Relaxed point defects in SnBiCuO2S (P4/nmm)

Each is one defect in a periodic cell, named by the atoms that it adds and removes. Nearby atoms may have rearranged, and its site needn't be the most stable one. Unless it was free, the lattice is the bulk crystal's, which may come from another functional.

O in place of one Bi atom (Bi15Cu16O33S16Sn16, charge -3, atomic moments summing to 1.8 μB), relaxed in r2SCAN+rVV10:
96
Lattice="7.6523 7.6523 0 -7.6523 7.6523 0 0 0 13.3415" pbc="T T T"
Sn -0.901 2.822 1.181
Sn 2.821 2.82 1.184
Sn -0.969 6.701 1.222
Sn 2.889 6.697 1.221
Sn -4.838 6.759 1.188
Sn -0.955 10.524 1.233
Sn 2.874 10.528 1.227
Sn -0.895 14.408 1.186
O 0.958 3.013 2.17
O -4.663 8.619 2.187
O 6.575 8.619 2.176
O 0.958 14.238 2.187
O -2.879 2.898 2.323
O -4.768 4.779 2.316
O -0.983 4.805 2.325
O 2.905 4.799 2.326
O -2.871 6.687 2.317
O 0.961 6.695 2.323
O 4.79 6.681 2.319
O 2.888 8.606 2.344
O -2.855 10.544 2.329
O 0.961 10.519 2.343
O -0.964 12.427 2.323
O -0.963 8.606 2.351
Bi 0.957 4.688 3.547
Bi -2.876 4.79 3.613
Bi -2.995 8.613 3.568
Bi 0.961 8.614 3.631
Bi 4.908 8.617 3.56
Bi -2.858 12.441 3.614
Bi 0.961 12.566 3.569
S -1.12 3.031 5.167
S -4.705 6.59 5.244
S -4.629 10.664 5.201
S -1.04 14.229 5.224
S -0.945 6.711 5.258
S 2.865 6.71 5.259
S -0.934 10.509 5.255
S 2.853 10.509 5.254
O 0.932 1.096 5.689
Cu 0.943 2.942 6.344
Cu -0.922 1.007 6.417
Cu -6.707 6.874 6.475
Cu -4.881 8.664 6.473
Cu -2.845 6.669 6.637
Cu 0.963 6.684 6.637
Cu 4.769 6.675 6.637
Cu -2.819 10.547 6.647
Cu 0.963 10.538 6.634
Cu 4.745 10.544 6.642
Cu -0.987 4.823 6.691
Cu 2.901 4.827 6.691
Cu -0.981 8.616 6.694
Cu 2.888 8.616 6.696
Cu -0.964 12.424 6.697
Cu 2.874 12.424 6.698
S 0.96 4.641 8.028
S -2.995 8.592 8.032
S 4.92 8.594 8.029
S 0.957 8.591 8.088
S 0.959 12.487 8.083
S -2.864 4.76 8.162
S -2.865 12.417 8.163
S -6.666 8.471 8.484
Bi -0.933 2.811 9.683
Bi -4.827 6.707 9.697
Bi -0.984 6.661 9.681
Bi 2.893 6.663 9.682
Bi -4.805 10.462 9.685
Bi -0.972 10.531 9.687
Bi 2.88 10.531 9.684
Bi -0.911 14.355 9.696
O 0.952 6.682 10.934
O -0.957 8.594 10.946
O 2.868 8.595 10.945
O 0.953 10.497 10.949
O 0.958 2.854 11.018
O -0.94 4.768 10.964
O 2.853 4.775 10.966
O -2.839 6.68 10.993
O 4.754 6.685 10.986
O -4.761 8.582 11.043
O 6.682 8.581 11.04
O -2.871 10.494 10.974
O 4.782 10.491 10.968
O -0.951 12.388 11.004
O 2.863 12.38 11.007
O 0.957 14.292 11.057
Sn -2.864 4.758 12.122
Sn 0.955 4.775 12.123
Sn -2.849 8.584 12.14
Sn 0.954 8.586 12.082
Sn 4.761 8.586 12.134
Sn -2.879 12.412 12.123
Sn -6.695 8.588 12.155
Sn 0.956 12.385 12.157

O in place of one Bi atom (Bi15Cu16O33S16Sn16, charge -5), loosely relaxed in r2SCAN+rVV10:
96
Lattice="7.6523 7.6523 0 -7.6523 7.6523 0 0 0 13.3415" pbc="T T T"
Sn -0.937 2.858 1.186
Sn -4.84 6.823 1.191
Sn 6.752 6.815 1.196
Sn -4.789 10.504 1.2
Sn -0.888 10.525 1.196
Sn 2.799 10.526 1.174
Sn -0.879 6.541 1.271
Sn 2.807 6.538 1.27
O 0.958 2.887 2.11
O -6.696 6.709 2.23
O 2.818 8.573 2.25
O -4.588 8.667 2.229
O 6.5 8.674 2.208
O -0.896 12.47 2.231
O 2.81 12.474 2.214
O -2.842 6.698 2.269
O 0.965 6.664 2.346
O 4.763 6.694 2.285
O -0.893 8.566 2.263
O -2.717 10.534 2.326
O 0.962 10.509 2.35
O 4.634 10.55 2.302
O -1.031 4.674 2.402
O 2.961 4.673 2.395
Bi -2.84 8.611 3.534
Bi 4.752 8.624 3.511
Bi 0.957 12.59 3.529
Bi -2.933 4.779 3.575
Bi 0.958 8.514 3.578
Bi -2.814 12.415 3.595
Bi 0.931 3.964 3.989
O 0.904 2.015 5.007
S -1.538 3.14 5.315
S -4.731 6.553 5.305
S -0.962 6.696 5.266
S 2.924 6.685 5.278
S 2.769 10.546 5.278
S -0.864 10.552 5.266
S -4.252 10.744 5.294
S -0.922 14.212 5.291
Cu -5.156 8.649 5.362
Cu -0.734 1.047 5.489
Cu 0.98 6.598 6.539
Cu -6.663 6.868 6.62
Cu 4.851 6.938 6.568
Cu -0.908 8.578 6.623
Cu 2.771 8.582 6.617
Cu -2.848 6.747 6.666
Cu 0.937 10.509 6.713
Cu -0.988 4.834 6.793
Cu 2.962 4.829 6.797
Cu 2.777 12.427 6.797
Cu -0.918 12.457 6.794
Cu 1.01 2.764 6.902
Cu -2.596 10.477 6.861
Cu 4.481 10.462 6.902
S 0.972 4.712 8.059
S -2.906 4.809 8.214
S -6.682 8.517 8.239
S -2.798 8.568 8.198
S 0.956 8.558 8.152
S 4.731 8.569 8.22
S -2.814 12.447 8.229
S 0.952 12.407 8.235
Bi -0.988 2.809 9.668
Bi -4.796 6.721 9.671
Bi -0.981 6.692 9.709
Bi 2.894 6.696 9.707
Bi 6.704 6.723 9.674
Bi -4.735 10.46 9.67
Bi -0.937 10.502 9.732
Bi 2.822 10.502 9.737
O 0.961 2.833 10.919
O -0.975 4.735 10.99
O 2.892 4.74 10.986
O 0.957 6.637 10.996
O -6.698 6.722 11.001
O -2.856 6.687 11.001
O 4.768 6.699 11.005
O -4.753 8.605 11.03
O -0.925 8.562 11.018
O 2.832 8.566 11.021
O 6.67 8.613 11.03
O -2.832 10.484 11.009
O 4.745 10.49 10.989
O -0.941 12.437 11.005
O 2.844 12.432 11.004
O 0.95 10.494 11.069
Sn 0.957 0.967 12.125
Sn 0.957 4.725 12.101
Sn -2.883 4.76 12.127
Sn -2.861 12.421 12.131
Sn 0.951 8.546 12.167
Sn -2.855 8.577 12.162
Sn 4.764 8.591 12.158
Sn 0.95 12.464 12.151

O in place of one Bi atom (Bi15Cu16O33S16Sn16, charge -2, atomic moments summing to 0.9 μB), relaxed in r2SCAN+rVV10:
96
Lattice="7.6523 7.6523 0 -7.6523 7.6523 0 0 0 13.3415" pbc="T T T"
Sn -0.899 2.821 1.179
Sn -0.97 6.697 1.208
Sn 2.891 6.693 1.208
Sn -4.839 6.761 1.177
Sn -4.831 10.47 1.182
Sn -0.954 10.527 1.224
Sn 2.875 10.529 1.218
Sn -0.892 14.409 1.177
O 0.959 3.015 2.168
O -4.661 8.617 2.181
O 6.577 8.617 2.17
O 0.96 14.24 2.178
O -2.88 2.898 2.322
O -4.767 4.781 2.313
O -0.98 4.804 2.325
O 2.904 4.798 2.324
O -2.869 6.686 2.312
O 0.961 6.684 2.319
O 4.788 6.68 2.314
O -0.963 8.603 2.342
O 2.889 8.603 2.337
O -2.853 10.547 2.33
O 0.962 10.522 2.342
O -0.964 12.43 2.321
Bi 0.959 4.687 3.535
Bi 4.913 8.613 3.546
Bi -2.876 4.795 3.591
Bi 4.794 4.793 3.595
Bi -2.998 8.612 3.557
Bi 0.961 8.606 3.604
Bi 0.961 12.576 3.556
S -1.138 3.021 5.204
S -4.701 6.593 5.242
S -4.611 10.653 5.228
S -1.044 14.232 5.226
S -0.94 6.704 5.264
S 2.859 6.705 5.264
S -0.919 10.502 5.274
S 2.839 10.505 5.275
O 0.93 1.099 5.671
Cu 0.942 2.934 6.321
Cu -0.921 0.994 6.431
Cu -6.706 6.874 6.463
Cu -4.884 8.649 6.482
Cu -2.839 6.672 6.638
Cu 0.963 6.684 6.643
Cu 4.761 6.678 6.636
Cu 0.963 10.529 6.636
Cu 4.711 10.549 6.644
Cu -2.789 10.551 6.643
Cu -0.992 4.832 6.695
Cu 2.904 4.83 6.694
Cu -0.976 8.605 6.697
Cu 2.879 8.607 6.698
Cu -0.957 12.428 6.701
Cu 2.867 12.429 6.701
S 0.958 4.639 8.01
S -2.982 8.595 8.031
S 4.903 8.596 8.029
S -2.871 4.764 8.143
S 0.955 8.583 8.085
S -2.859 12.421 8.148
S 0.96 12.489 8.065
S -6.666 8.477 8.465
Bi -0.93 2.811 9.695
Bi -4.826 6.712 9.713
Bi -0.984 6.665 9.7
Bi 2.893 6.665 9.698
Bi -4.806 10.462 9.693
Bi -0.973 10.53 9.702
Bi 2.881 10.529 9.702
Bi -0.913 14.359 9.711
O 0.951 6.684 10.942
O 0.958 2.853 11.017
O -0.941 4.765 10.966
O 2.854 4.773 10.967
O -2.841 6.682 11.001
O 4.756 6.687 10.991
O -4.761 8.588 11.043
O -0.958 8.597 10.953
O 2.867 8.597 10.952
O 6.683 8.587 11.039
O -2.871 10.496 10.976
O 0.952 10.497 10.955
O 4.783 10.492 10.97
O -0.951 12.392 11.004
O 2.864 12.382 11.009
O 0.957 14.3 11.059
Sn -2.864 4.758 12.132
Sn 0.956 4.774 12.126
Sn 0.953 8.589 12.093
Sn 4.762 8.589 12.144
Sn -2.88 12.413 12.131
Sn -6.695 8.593 12.165
Sn -2.85 8.588 12.151
Sn 0.957 12.389 12.161

O in place of one Bi atom (Bi15Cu16O33S16Sn16, charge -4, atomic moments summing to 0.9 μB), loosely relaxed in r2SCAN+rVV10:
96
Lattice="7.6523 7.6523 0 -7.6523 7.6523 0 0 0 13.3415" pbc="T T T"
Sn -0.986 2.81 1.178
Sn -4.845 6.802 1.24
Sn 6.74 6.793 1.239
Sn -4.765 10.46 1.195
Sn -0.896 10.541 1.219
Sn 2.797 10.54 1.204
Sn -0.911 6.566 1.273
Sn 2.818 6.559 1.29
O 0.945 2.982 2.005
O 4.737 6.649 2.338
O -2.832 6.67 2.321
O -0.891 8.563 2.277
O 2.8 8.561 2.272
O -4.612 8.653 2.289
O 6.5 8.653 2.268
O 4.624 10.535 2.344
O -0.926 12.465 2.306
O 2.823 12.47 2.288
O 0.946 14.334 2.269
O -1.03 4.657 2.432
O 0.951 6.605 2.386
O -2.725 10.53 2.364
O 0.955 10.524 2.378
O 2.926 4.641 2.454
Bi -2.94 4.747 3.637
Bi 0.953 8.528 3.616
Bi -2.823 8.6 3.569
Bi 4.725 8.611 3.565
Bi 0.951 12.567 3.587
Bi 0.929 4.329 3.703
Bi -2.818 12.398 3.654
O 0.958 2.321 4.769
Cu -5.406 8.665 5.114
Cu -0.335 1.036 5.157
S -4.714 6.624 5.321
S 6.622 6.639 5.324
S -0.968 6.666 5.263
S 2.866 6.669 5.271
S -0.845 10.542 5.258
S 2.749 10.547 5.264
S -1.535 2.979 5.351
S -4.225 10.621 5.449
Cu 0.952 6.621 6.589
Cu -6.689 6.919 6.6
Cu -0.869 8.542 6.629
Cu 2.787 8.571 6.624
Cu -0.967 4.749 6.712
Cu -2.838 6.725 6.712
Cu 4.752 6.743 6.709
Cu 0.95 10.508 6.721
Cu 1.223 2.828 6.814
Cu 2.905 4.819 6.778
Cu -0.86 12.461 6.775
Cu 2.769 12.451 6.784
Cu -2.52 10.435 6.909
Cu 4.48 10.457 6.897
S 0.932 4.731 8.073
S -2.905 4.801 8.18
S -2.765 8.54 8.217
S -6.676 8.6 8.196
S 0.957 8.572 8.16
S 4.692 8.553 8.202
S 0.953 12.436 8.221
S -2.817 12.454 8.188
Bi -0.976 2.804 9.642
Bi -4.792 6.722 9.664
Bi -0.973 6.686 9.702
Bi 2.878 6.694 9.707
Bi 6.695 6.717 9.671
Bi -4.743 10.452 9.659
Bi -0.916 10.491 9.75
Bi 2.83 10.497 9.739
O 0.96 2.828 10.905
O -0.977 4.724 10.984
O 2.888 4.735 10.986
O 0.954 6.639 11.014
O -6.698 6.732 10.991
O -2.855 6.688 10.994
O 4.768 6.696 10.991
O -4.753 8.606 11.026
O -0.917 8.561 11.028
O 2.824 8.566 11.027
O 6.667 8.612 11.018
O -2.822 10.484 11.007
O 4.737 10.487 10.987
O 2.844 12.443 11.001
O -0.937 12.45 11.003
O 0.955 10.497 11.091
Sn 0.951 0.969 12.11
Sn 0.952 4.722 12.092
Sn -2.877 4.76 12.119
Sn 4.766 8.59 12.148
Sn -2.867 12.417 12.123
Sn 0.952 8.543 12.177
Sn -2.855 8.576 12.158
Sn 0.956 12.472 12.153

O in place of one Sn atom (Bi16Cu16O33S16Sn15, charge -2), loosely relaxed in r2SCAN+rVV10:
96
Lattice="7.6523 7.6523 0 -7.6523 7.6523 0 0 0 13.3415" pbc="T T T"
Sn -0.947 2.82 1.042
Sn 6.709 6.753 1.027
Sn -4.779 6.704 1.16
Sn -0.956 6.684 1.217
Sn 2.855 6.682 1.207
Sn -4.783 10.507 1.161
Sn -0.957 10.531 1.217
Sn 2.854 10.53 1.205
O 6.683 8.606 2.235
O 0.938 2.85 2.261
O -4.789 4.801 2.313
O 2.859 4.757 2.314
O -2.883 6.701 2.325
O 4.753 6.693 2.325
O -4.788 8.605 2.329
O 2.854 8.607 2.34
O -2.887 10.511 2.323
O 4.754 10.517 2.324
O 0.939 14.361 2.254
O -0.959 4.811 2.365
O 0.962 6.692 2.353
O -0.95 8.608 2.354
O 0.964 10.521 2.353
O -0.959 12.399 2.368
Bi 0.924 0.95 3.567
Bi -2.87 4.764 3.602
Bi 0.931 4.754 3.608
Bi 4.784 4.794 3.601
Bi -2.882 8.606 3.631
Bi 4.784 8.603 3.583
Bi 0.929 12.458 3.606
Bi 0.962 8.607 3.652
S -0.95 2.837 5.196
S -4.786 6.704 5.227
S -0.956 6.686 5.21
S 2.866 6.689 5.233
S 6.702 6.719 5.198
S -4.789 10.507 5.227
S -0.956 10.529 5.213
S 2.868 10.523 5.233
Cu 0.955 2.853 6.635
Cu -6.696 6.705 6.635
Cu -2.859 6.668 6.644
Cu 0.952 6.681 6.647
Cu 4.798 6.722 6.641
Cu -2.864 10.547 6.644
Cu 0.955 10.532 6.648
Cu 4.801 10.491 6.641
Cu -0.947 0.953 6.706
Cu -0.977 4.748 6.659
Cu -4.78 4.794 6.707
Cu 2.869 4.767 6.706
Cu -4.774 8.606 6.703
Cu -0.928 8.608 6.679
Cu 2.867 8.608 6.703
Cu -0.979 12.466 6.672
S -2.826 8.607 8.045
S -2.853 4.741 8.086
S 0.923 4.77 8.066
S 4.794 4.82 8.087
S -6.678 8.605 8.115
S 0.96 8.606 8.092
S 4.792 8.606 8.098
S 0.928 12.441 8.066
Bi -0.99 6.666 9.684
Bi 2.897 6.687 9.694
Bi 2.898 10.53 9.691
Bi -0.991 10.553 9.685
Bi -0.843 2.843 9.844
Bi -4.8 6.75 9.766
Bi -4.797 10.467 9.767
Bi -0.846 14.382 9.849
O 1.017 3.048 10.935
O -4.614 8.607 10.912
O -0.975 8.608 10.941
O 1.016 14.166 10.935
O -4.721 4.725 11.007
O -0.997 4.752 11.007
O 2.933 4.839 11.008
O -2.844 6.652 11.025
O 0.925 6.669 10.962
O 4.773 6.78 11.026
O 2.802 8.61 10.99
O 4.775 10.438 11.021
O 0.924 10.549 10.96
O -2.843 10.565 11.027
O -0.998 12.466 11.007
O -0.906 0.958 11.449
Sn 0.997 4.778 12.128
Sn -2.892 8.607 12.113
Sn 0.899 8.609 12.087
Sn 0.996 12.436 12.13
Sn -2.874 4.758 12.153
Sn 4.779 4.807 12.156
Sn 4.648 8.612 12.22
O -0.17 0.952 12.737

O in place of one Sn atom (Bi16Cu16O33S16Sn15, charge -4), relaxed in r2SCAN+rVV10:
96
Lattice="7.6523 7.6523 0 -7.6523 7.6523 0 0 0 13.3415" pbc="T T T"
O 0.948 1.22 0.42
Sn -5.111 10.139 0.845
Sn -0.644 2.496 0.856
Sn -4.845 6.712 1.15
Sn -0.885 14.37 1.148
Sn -0.972 6.66 1.185
Sn 2.893 6.662 1.188
Sn -0.964 10.523 1.207
Sn 2.886 10.519 1.21
O 0.957 2.943 2.339
O -2.897 6.709 2.288
O 0.959 6.716 2.291
O 4.814 6.71 2.289
O -4.749 8.601 2.341
O -0.938 8.569 2.324
O 2.858 8.572 2.327
O 6.667 8.598 2.349
O 0.959 10.503 2.35
O 2.839 12.449 2.313
O -0.916 12.451 2.311
O -0.953 4.883 2.367
O 2.875 4.884 2.367
O -2.749 10.515 2.378
O 4.674 10.512 2.382
O 0.96 14.342 2.368
Bi -2.825 4.76 3.539
Bi 4.745 4.759 3.536
Bi 0.958 0.976 3.592
Bi 0.962 4.799 3.566
Bi -2.854 8.635 3.589
Bi 0.958 8.579 3.618
Bi 4.771 8.63 3.594
Bi 0.958 12.426 3.633
S -0.961 2.868 5.233
S -4.803 6.718 5.233
S -0.961 6.722 5.244
S 2.872 6.719 5.246
S 6.715 6.718 5.235
S -4.778 10.52 5.232
S -0.94 10.524 5.238
S 2.853 10.527 5.237
Cu -2.877 2.886 6.64
Cu 0.96 2.887 6.637
Cu -6.692 6.691 6.635
Cu -2.883 6.695 6.64
Cu 0.959 6.713 6.64
Cu 4.799 6.692 6.639
Cu -2.858 10.535 6.641
Cu 0.961 10.507 6.641
Cu -4.786 4.8 6.701
Cu -0.979 4.792 6.687
Cu 2.875 4.786 6.689
Cu -4.776 8.611 6.7
Cu -0.936 8.613 6.7
Cu 2.841 8.614 6.696
Cu 6.678 8.614 6.696
Cu -0.971 12.45 6.699
S 0.954 0.971 8.103
S -2.878 4.792 8.085
S 0.952 4.815 8.057
S 4.779 4.79 8.085
S -2.843 8.618 8.072
S 0.956 8.612 8.132
S 4.75 8.618 8.069
S 0.951 12.412 8.072
Bi -0.992 6.671 9.696
Bi 2.895 6.67 9.696
Bi -0.98 10.552 9.701
Bi 2.885 10.553 9.703
Bi -0.911 2.813 9.759
Bi 2.812 2.812 9.763
Bi -4.85 6.76 9.778
Bi 6.753 6.757 9.774
O 0.949 3.018 10.9
O -4.644 8.617 10.928
O 6.546 8.616 10.921
O 0.95 14.218 10.929
O -2.896 2.9 11.016
O -4.764 4.775 11.016
O -0.991 4.799 11.017
O 2.896 4.797 11.019
O -2.863 6.67 11.01
O 0.95 6.674 10.969
O 4.766 6.667 11.009
O -0.971 8.606 10.971
O 2.875 8.606 10.971
O 0.951 10.531 10.971
O -2.854 10.55 11.017
O -0.983 12.426 11.014
Sn 0.951 4.753 12.095
Sn -2.899 8.607 12.108
Sn 0.951 8.608 12.097
Sn 4.803 8.605 12.103
Sn 0.951 12.48 12.117
Sn -2.873 4.78 12.161
Sn 4.78 4.779 12.16

O in place of one Sn atom (Bi16Cu16O33S16Sn15, charge -3, atomic moments summing to 0.8 μB), loosely relaxed in r2SCAN+rVV10:
96
Lattice="7.6523 7.6523 0 -7.6523 7.6523 0 0 0 13.3415" pbc="T T T"
O -0.386 0.985 0.069
Sn -0.853 2.703 1.128
Sn 6.806 6.883 1.098
Sn -4.782 6.716 1.182
Sn -0.937 6.665 1.197
Sn 2.9 6.697 1.178
Sn -4.786 10.499 1.179
Sn 2.897 10.517 1.173
Sn -0.936 10.553 1.196
O 0.964 2.84 2.333
O -4.772 4.793 2.307
O 2.878 4.768 2.308
O -6.688 6.726 2.325
O -2.869 6.698 2.315
O 0.982 6.697 2.331
O 4.792 6.726 2.309
O -4.769 8.608 2.347
O -0.939 8.608 2.322
O 2.864 8.609 2.313
O -2.873 10.516 2.31
O 0.985 10.518 2.33
O 4.796 10.488 2.306
O -0.933 4.836 2.395
O -0.932 12.372 2.395
O 6.682 8.607 2.56
Bi -2.843 4.762 3.586
Bi 0.964 4.79 3.622
Bi -2.853 8.609 3.618
Bi 0.971 8.609 3.616
Bi 0.959 12.431 3.616
Bi -2.838 12.454 3.58
Bi -6.673 8.604 3.694
Bi 4.761 8.602 3.664
S -0.952 2.883 5.243
S -4.766 6.702 5.217
S -0.956 6.706 5.195
S 2.849 6.675 5.2
S -4.766 10.512 5.218
S -0.955 10.507 5.196
S 2.849 10.54 5.199
S -0.951 14.329 5.243
Cu -2.888 2.894 6.64
Cu 0.979 2.885 6.639
Cu -6.672 6.673 6.641
Cu -2.853 6.7 6.641
Cu 0.948 6.708 6.638
Cu 4.764 6.667 6.64
Cu -2.853 10.511 6.641
Cu 0.95 10.505 6.638
Cu -4.776 4.793 6.7
Cu -0.974 4.794 6.691
Cu 2.876 4.767 6.7
Cu -4.767 8.606 6.703
Cu -0.942 8.607 6.697
Cu 2.817 8.608 6.654
Cu 6.671 8.606 6.699
Cu -0.975 12.419 6.691
S 0.957 4.815 8.042
S 4.714 8.606 8.003
S 0.957 12.397 8.044
S -2.875 4.802 8.069
S -6.696 8.605 8.07
S -2.839 8.605 8.065
S 0.951 8.606 8.09
S -2.875 12.41 8.069
Bi -0.914 2.833 9.713
Bi -0.978 6.674 9.707
Bi 2.885 6.655 9.702
Bi -0.979 10.54 9.708
Bi 2.886 10.557 9.702
Bi -0.913 14.376 9.714
Bi -4.847 6.758 9.795
Bi -4.848 10.451 9.795
O 6.466 8.605 10.754
O 0.924 3.001 10.901
O 2.852 8.606 10.907
O 0.926 14.21 10.904
O -2.878 2.926 10.994
O -4.76 4.785 11.036
O -0.985 4.806 11.012
O 2.887 4.773 11.035
O 4.772 6.633 10.993
O -2.85 6.671 11.021
O 0.957 6.667 10.975
O -4.647 8.605 10.967
O -0.946 8.606 10.974
O -2.852 10.542 11.021
O 0.959 10.544 10.972
O -0.984 12.407 11.017
Sn 0.933 4.719 12.115
Sn -2.852 4.771 12.145
Sn -2.884 8.606 12.123
Sn 0.989 8.608 12.078
Sn 4.866 8.607 12.093
Sn -2.857 12.441 12.148
Sn 0.935 12.49 12.118

S in place of one Bi atom (Bi15Cu16O32S17Sn16, charge +1), loosely relaxed in r2SCAN+rVV10:
96
Lattice="7.6523 7.6523 0 -7.6523 7.6523 0 0 0 13.3415" pbc="T T T"
Sn -1.16 3.064 1.09
Sn -4.781 6.696 1.195
Sn -0.967 6.735 1.243
Sn 2.862 6.702 1.25
Sn -4.677 10.465 1.21
Sn -0.955 10.52 1.225
Sn 2.824 10.527 1.246
Sn -0.903 14.237 1.205
O -4.613 8.581 2.177
O 0.98 14.174 2.165
O -0.9 4.75 2.324
O 4.802 10.46 2.315
O -4.72 4.74 2.398
O 2.822 4.776 2.378
O -2.825 6.64 2.399
O 0.932 6.733 2.392
O 4.792 6.747 2.376
O -0.986 8.632 2.368
O 2.825 8.624 2.399
O 0.932 10.55 2.37
O -2.864 10.562 2.351
O -0.994 12.428 2.353
O -0.77 0.996 2.58
O 0.929 2.684 2.583
S 0.457 1.458 3.413
Bi -3.007 8.601 3.638
Bi 0.967 12.571 3.635
Bi -2.886 4.805 3.672
Bi 4.78 4.785 3.672
Bi 0.987 4.933 3.727
Bi 4.63 8.582 3.724
Bi 0.864 8.694 3.678
S -0.874 2.786 5.241
S -4.734 6.651 5.199
S 2.862 6.698 5.244
S -4.75 10.541 5.243
S -0.964 14.299 5.237
S -0.896 6.623 5.271
S -0.936 10.503 5.269
S 2.935 10.471 5.261
Cu -6.674 6.74 6.545
Cu 0.972 2.891 6.633
Cu -2.873 6.702 6.635
Cu 4.798 6.659 6.644
Cu -4.818 8.627 6.607
Cu 6.695 8.598 6.613
Cu -2.866 10.531 6.643
Cu 0.973 10.546 6.639
Cu -2.838 2.844 6.661
Cu -4.782 4.818 6.693
Cu -0.929 4.771 6.705
Cu 2.91 4.783 6.701
Cu 0.977 6.729 6.732
Cu -0.969 8.621 6.703
Cu -0.948 12.455 6.703
Cu 2.839 8.634 6.754
S -2.814 4.712 8.033
S 0.997 4.756 8.092
S -6.672 8.569 8.082
S -2.876 8.567 8.084
S 0.957 8.604 8.12
S 4.813 8.559 8.07
S -2.847 12.411 8.141
S 0.997 12.422 8.091
Bi -0.945 2.845 9.691
Bi -4.807 6.707 9.68
Bi -0.959 6.696 9.696
Bi 2.876 6.684 9.705
Bi -4.779 10.514 9.674
Bi -0.964 10.521 9.673
Bi 2.859 10.515 9.694
Bi -0.958 14.338 9.673
O 0.962 2.853 10.981
O -0.951 4.764 10.962
O 2.872 4.77 10.996
O -2.863 6.673 10.989
O 0.954 6.687 10.982
O 4.787 6.688 10.992
O -4.776 8.593 10.969
O -0.96 8.597 10.984
O 2.871 8.601 10.988
O 6.702 8.594 10.989
O -2.869 10.514 10.966
O 0.956 10.514 10.979
O 4.79 10.507 10.96
O -0.958 12.424 10.969
O 2.882 12.416 10.996
O 0.961 14.331 10.97
Sn -2.866 4.771 12.081
Sn 0.957 4.77 12.106
Sn -6.687 8.592 12.113
Sn -2.866 8.6 12.108
Sn 0.953 8.601 12.125
Sn 4.783 8.598 12.111
Sn -2.861 12.418 12.108
Sn 0.951 12.418 12.112

S in place of one Sn atom (Bi16Cu16O32S17Sn15, charge +1, atomic moments summing to 0.8 μB), loosely relaxed in r2SCAN+rVV10:
96
Lattice="7.6523 7.6523 0 -7.6523 7.6523 0 0 0 13.3415" pbc="T T T"
Sn -0.949 2.865 1.21
Sn -4.783 6.701 1.209
Sn -0.943 6.704 1.224
Sn 2.875 6.7 1.223
Sn 6.701 6.701 1.208
Sn -4.776 10.524 1.229
Sn -0.949 10.529 1.219
Sn 2.876 10.529 1.2
O -2.855 2.875 2.331
O 0.97 2.867 2.345
O -4.776 4.798 2.339
O -0.945 4.787 2.341
O -6.693 6.705 2.347
O -2.859 6.703 2.334
O 4.786 6.697 2.338
O 2.873 8.613 2.346
O 0.959 10.526 2.341
O -0.954 12.44 2.342
O -0.946 0.96 2.353
O 2.872 4.78 2.357
O 0.957 6.7 2.36
O -4.779 8.62 2.351
O -0.946 8.609 2.361
O -2.868 10.519 2.351
Bi -2.864 4.786 3.633
Bi 0.959 4.778 3.645
Bi -6.687 8.614 3.644
Bi -2.869 8.609 3.646
Bi 0.966 8.619 3.648
Bi 4.787 8.623 3.632
Bi -2.858 12.442 3.635
Bi 0.969 12.44 3.635
S -0.968 2.865 5.237
S -4.788 6.693 5.227
S -0.964 6.689 5.249
S 2.865 6.721 5.233
S -4.789 10.503 5.239
S -0.944 10.52 5.242
S 2.875 10.528 5.212
S 6.662 6.665 5.274
Cu 0.945 2.847 6.638
Cu -2.877 2.893 6.643
Cu 2.835 4.805 6.614
Cu -6.693 6.696 6.635
Cu -2.881 6.69 6.639
Cu 0.955 6.699 6.636
Cu 4.759 6.741 6.637
Cu -2.85 10.488 6.627
Cu 0.981 10.509 6.648
Cu -4.751 4.773 6.663
Cu -0.964 4.767 6.7
Cu -4.805 8.585 6.698
Cu -0.966 8.602 6.697
Cu 2.844 8.638 6.7
Cu 6.688 8.604 6.697
Cu -0.936 12.415 6.689
S 4.725 4.739 8.084
S -2.861 4.798 8.125
S 0.97 4.771 8.092
S -6.721 8.58 8.122
S -2.886 8.61 8.106
S 0.95 8.608 8.107
S 4.756 8.643 8.088
S 0.993 12.417 8.074
Bi 3.022 3.03 9.418
Bi -1.051 2.755 9.703
Bi -4.898 6.606 9.706
Bi -0.972 6.682 9.711
Bi 2.858 6.735 9.703
Bi -0.919 10.522 9.709
Bi 2.883 10.548 9.703
Bi 6.681 6.689 9.77
O 2.786 4.725 10.918
O 6.459 8.563 10.888
O -2.932 10.444 10.916
O 0.903 14.115 10.879
O -2.876 2.919 11.006
O -4.736 4.788 11.014
O -0.885 4.775 11.008
O 4.692 6.607 11.045
O 0.977 6.742 11.013
O -2.874 6.772 11.005
O -0.911 8.637 11.015
O 2.885 8.634 10.984
O 0.974 10.549 10.984
O -1.055 12.356 11.054
O 0.949 2.694 11.224
O -4.953 8.585 11.24
S -6.267 9.035 11.984
Sn 4.701 4.712 12.114
Sn -2.847 4.809 12.135
Sn 4.774 8.575 12.144
Sn 0.992 8.651 12.148
Sn 0.917 12.439 12.147
Sn 0.965 4.887 12.151
Sn -2.765 8.624 12.152
